Relaxed structures from a DFT study of rutile TiO2 with 2 Ga for Ti and 1 O vacancy in 8 formula units; lowest arrangement found, (110) film clamped to the lattice of IrO2

They can include metastable forms, forms that only their symmetry keeps from distorting, and reference structures, such as a clean host or a free molecule. Many lattices were held, and may come from another functional. Learned potentials proposed many of the starting structures, and made any amorphous part.

A crystal, started in the rutile structure (2 Ga, 15 O and 6 Ti atoms), relaxed in PBEsol while clamped as a (110) film:
23
Lattice="4.5454 4.5864 -0.0294 4.3956 -4.3989 -0.0019 -4.4799 -0.1057 -6.2943" pbc="T T T"
O -1.426 -1.379 -6.298
Ga 4.135 -0.179 -6.298
Ti -0.131 0.136 -6.277
O 1.324 1.404 -6.312
Ti 2.247 2.259 -4.932
O 3.563 0.948 -4.762
O 0.866 3.651 -4.765
O 0.814 -0.87 -4.691
O -0.921 0.85 -4.73
Ga 2.3 -2.061 -4.555
Ti 4.615 0.127 -3.168
O 1.373 1.433 -3.178
O 3.155 3.256 -3.24
O 1.291 -3.076 -3.076
Ti 0.176 -0.025 -3.134
O 3.094 -1.236 -3.044
Ti 2.369 2.457 -1.874
Ti 2.317 -2.142 -1.606
O 5.293 -0.772 -1.602
O 3.542 0.956 -1.555
O 3.516 -3.537 -1.479
O 0.796 -0.836 -1.531
O 7.303 -1.415 -0.041

A crystal, started in the rutile structure (2 Ga, 15 O and 6 Ti atoms), relaxed in r2SCAN+rVV10 while clamped as a (110) film:
23
Lattice="4.5224 4.5728 -0.0199 4.4024 -4.4028 -0.0004 -4.4737 -0.0968 -6.3121" pbc="T T T"
O -1.415 -1.379 -6.313
Ga 4.143 -0.179 -6.309
Ti -0.136 0.12 -6.284
O 1.32 1.398 -6.322
Ti 2.231 2.248 -4.926
O 3.565 0.945 -4.778
O 0.86 3.65 -4.777
O 0.817 -0.872 -4.695
O -0.933 0.855 -4.745
Ga 2.296 -2.064 -4.567
Ti 4.586 0.117 -3.178
O 1.365 1.43 -3.194
O 3.141 3.243 -3.229
O 1.296 -3.075 -3.081
O 3.091 -1.245 -3.058
Ti 0.164 -0.02 -3.139
Ti 2.353 2.45 -1.854
Ti 2.307 -2.155 -1.607
O 5.284 -0.785 -1.605
O 3.531 -3.535 -1.482
O 0.806 -0.832 -1.53
O 3.523 0.948 -1.546
O 7.299 -1.413 -0.028

A crystal, started in the rutile structure (2 Ga, 15 O and 6 Ti atoms), relaxed in LDA while clamped as a (110) film:
23
Lattice="4.4895 4.5299 -0.0255 4.3681 -4.3682 0 -4.4395 -0.0915 -6.2673" pbc="T T T"
O -1.408 -1.354 -6.27
Ga 4.099 -0.185 -6.266
Ti -0.129 0.132 -6.246
Ti 2.222 2.237 -4.896
O 0.814 -0.859 -4.677
O -0.906 0.85 -4.695
O 3.526 0.928 -4.742
O 0.842 3.612 -4.745
Ga 2.281 -2.052 -4.528
O 1.36 1.424 -3.164
O 3.117 3.22 -3.237
O 1.287 -3.043 -3.064
Ti 0.17 -0.027 -3.126
Ti 4.559 0.1 -3.148
O 3.065 -1.225 -3.028
Ti 2.347 2.429 -1.858
Ti 2.284 -2.137 -1.59
O 5.249 -0.777 -1.585
O 3.51 0.939 -1.554
O 3.489 -3.517 -1.472
O 0.785 -0.831 -1.519
O 7.242 -1.432 -0.03
O 5.75 1.486 -0.024
